Relaxed structures: Fddd TiGe2(111) on Fm-3m TaN(100)

3 cells of TiGe2(111) on 8 of TaN(100), with [01-1] along [011]; the film is strained by +4.7% and +1.2% in the plane and −1.0% along its normal. The learned potential PET-MAD placed the film on the substrate, for up to three pairs of terminations. DFT then relaxed up to 6 Å on each side of the interface, with the rest of the substrate held and the rest of the film rigid, and the same atoms of each slab alone.

The interface (36 Ge, 48 N, 48 Ta and 18 Ti atoms), relaxed in r2SCAN+rVV10:
150
Lattice="-6.2063 0 0 -3.1032 -12.4126 0 0 0 38.4" pbc="T T F"
N -6.484 -9.41 7.091
N -3.381 -9.41 7.091
N -6.484 -6.307 7.091
N -3.381 -6.307 7.091
N -6.484 -3.204 7.091
N -3.381 -3.204 7.091
N -3.381 -0.101 7.091
N -0.277 -0.101 7.091
Ta -8.037 -10.965 7.452
Ta -4.934 -10.965 7.452
Ta -8.037 -7.862 7.452
Ta -4.934 -7.862 7.452
Ta -4.934 -4.759 7.452
Ta -1.831 -4.759 7.452
Ta -4.934 -1.655 7.452
Ta -1.831 -1.655 7.452
Ta -6.444 -9.388 9.377
Ta -3.341 -9.388 9.377
Ta -6.444 -6.285 9.377
Ta -3.341 -6.285 9.377
Ta -6.444 -3.182 9.377
Ta -3.341 -3.182 9.377
Ta -3.341 -0.079 9.377
Ta -0.238 -0.079 9.377
N -7.995 -10.936 9.629
N -4.892 -10.936 9.629
N -7.995 -7.833 9.629
N -4.892 -7.833 9.629
N -4.892 -4.73 9.629
N -1.789 -4.73 9.629
N -4.892 -1.627 9.629
N -1.789 -1.627 9.629
N -6.507 -9.402 11.632
N -3.404 -9.402 11.632
N -6.507 -6.299 11.632
N -3.404 -6.299 11.632
N -6.507 -3.196 11.632
N -3.404 -3.196 11.632
N -3.404 -0.093 11.632
N -0.301 -0.093 11.632
Ta -8.05 -10.951 11.843
Ta -4.947 -10.951 11.843
Ta -8.05 -7.848 11.843
Ta -4.947 -7.848 11.843
Ta -4.947 -4.744 11.843
Ta -1.844 -4.744 11.843
Ta -4.947 -1.641 11.843
Ta -1.844 -1.641 11.843
Ta -3.455 -9.464 13.845
Ta -6.469 -9.323 13.851
Ta -6.555 -6.294 13.892
Ta -3.175 -6.265 13.865
Ta -6.293 -3.21 13.852
Ta -3.485 -3.128 13.865
Ta -3.354 -0.143 13.862
Ta -0.398 -0.004 13.868
N -4.883 -7.759 14.024
N -4.854 -4.873 14.037
N -1.802 -4.56 14.006
N -1.765 -1.744 14.002
N -8.017 -10.946 14.066
N -5.053 -10.908 14.096
N -8.064 -7.942 14.114
N -5.005 -1.502 14.051
N -3.575 -9.444 16.044
N -6.585 -12.371 16.074
N -6.447 -9.381 16.143
N -6.569 -6.462 16.086
N -3.29 -6.203 16.107
N -3.353 -3.243 16.064
N -6.432 -3.103 16.063
N -0.232 -0.139 16.106
Ta -1.64 -4.73 16.195
Ta -1.919 -1.568 16.19
Ta -4.956 -11.074 16.349
Ta -8.139 -10.847 16.337
Ta -4.867 -7.717 16.28
Ta -5.026 -4.782 16.25
Ta -4.763 -1.653 16.258
Ta -8.174 -7.995 16.354
N -1.785 -4.573 18.245
Ta -3.349 -6.343 18.318
Ta -6.346 -6.119 18.315
N -4.795 -4.567 18.338
N -4.925 -1.776 18.307
N -1.771 -1.776 18.251
Ta -3.363 -0.175 18.327
Ta -0.254 -0.007 18.326
Ta -6.618 -9.364 18.384
Ta -3.293 -9.374 18.446
N -4.953 -7.884 18.385
N -4.94 -10.896 18.463
N -7.945 -7.71 18.53
N -7.983 -11.011 18.595
Ta -6.454 -3.215 19.041
Ta -3.269 -3.167 19.027
Ge -3.057 -5.317 20.741
Ge -6.275 -1.174 20.739
Ge -6.022 -9.613 20.89
Ge -6.441 -5.142 21.002
Ge -3.34 -1.069 20.968
Ge -3.326 -9.259 21.185
Ti -8.068 -11.443 21.556
Ti -4.99 -7.251 21.664
Ti -1.937 -3.169 21.669
Ti -2.016 -6.543 22.741
Ti -5.094 -2.434 22.698
Ti -5.096 -10.747 22.874
Ge -7.283 -8.938 22.891
Ge -4.214 -4.876 22.917
Ge -1.123 -0.775 22.92
Ge -7.147 -12.382 23.818
Ge -4.03 -8.237 23.866
Ge -7.118 -4.108 23.851
Ge -2.928 -10.707 24.218
Ge -6.066 -6.549 24.199
Ge -2.989 -2.431 24.195
Ge -3.053 -5.673 25.136
Ge -6.138 -1.545 25.123
Ge -6.171 -9.813 25.152
Ti -5.05 -12.217 25.459
Ti -8.152 -8.082 25.457
Ti -5.058 -3.947 25.472
Ti -8.152 -11.438 26.478
Ti -5.049 -7.3 26.478
Ti -1.946 -3.163 26.478
Ge -4.017 -9.724 26.731
Ge -7.12 -5.587 26.731
Ge -4.017 -1.449 26.731
Ge -7.102 -8.887 27.755
Ge -3.999 -4.749 27.755
Ge -0.896 -0.612 27.755
Ge -6.084 -11.387 28.091
Ge -2.981 -7.25 28.091
Ge -6.084 -3.112 28.091
Ge -2.917 -10.561 28.86
Ge -6.021 -6.423 28.86
Ge -2.917 -2.286 28.86
Ti -5.006 -8.86 29.36
Ti -1.903 -4.723 29.36
Ti -5.006 -0.585 29.36
Ti -5.009 -12.296 30.264
Ti -8.112 -8.158 30.264
Ti -5.009 -4.021 30.264
Ge -6.881 -10.517 30.675
Ge -3.778 -6.38 30.675
Ge -0.675 -2.242 30.675
Ge -3.358 -10.376 31.269
Ge -6.461 -6.238 31.269
Ge -3.358 -2.101 31.269

The strained slab of Fddd TiGe2(111) alone (36 Ge and 18 Ti atoms), relaxed in r2SCAN+rVV10:
54
Lattice="-6.2063 0 0 -3.1032 -12.4126 0 0 0 24" pbc="T T F"
Ge -6.703 -9.106 6.662
Ge -3.597 -4.97 6.662
Ge -0.493 -0.834 6.662
Ge -3.182 -8.982 7.243
Ge -6.283 -4.844 7.243
Ge -3.18 -0.706 7.244
Ti -8.132 -11.332 7.698
Ti -5.028 -7.194 7.697
Ti -1.924 -3.057 7.697
Ti -5.053 -10.657 8.645
Ti -1.95 -6.52 8.645
Ti -5.054 -2.382 8.645
Ge -7.131 -8.924 9.067
Ge -4.029 -4.787 9.067
Ge -0.925 -0.649 9.066
Ge -7.047 -12.322 9.848
Ge -3.944 -8.184 9.848
Ge -7.047 -4.047 9.849
Ge -2.921 -10.638 10.21
Ge -6.024 -6.5 10.21
Ge -2.921 -2.363 10.21
Ge -6.068 -9.814 11.212
Ge -2.965 -5.677 11.212
Ge -6.068 -1.539 11.212
Ti -4.992 -12.204 11.491
Ti -8.095 -8.066 11.491
Ti -4.992 -3.929 11.491
Ti -8.085 -11.392 12.515
Ti -4.982 -7.254 12.515
Ti -1.879 -3.117 12.515
Ge -3.95 -9.678 12.769
Ge -7.053 -5.541 12.769
Ge -3.95 -1.403 12.769
Ge -7.035 -8.841 13.793
Ge -3.932 -4.703 13.793
Ge -0.829 -0.566 13.793
Ge -6.017 -11.341 14.128
Ge -2.914 -7.204 14.128
Ge -6.017 -3.066 14.128
Ge -2.851 -10.515 14.897
Ge -5.954 -6.378 14.897
Ge -2.851 -2.24 14.897
Ti -4.94 -8.814 15.397
Ti -1.836 -4.677 15.397
Ti -4.94 -0.539 15.397
Ti -4.942 -12.25 16.301
Ti -8.045 -8.112 16.301
Ti -4.942 -3.975 16.301
Ge -6.814 -10.471 16.713
Ge -3.711 -6.334 16.713
Ge -0.608 -2.196 16.713
Ge -3.291 -10.33 17.307
Ge -6.394 -6.192 17.307
Ge -3.291 -2.055 17.307
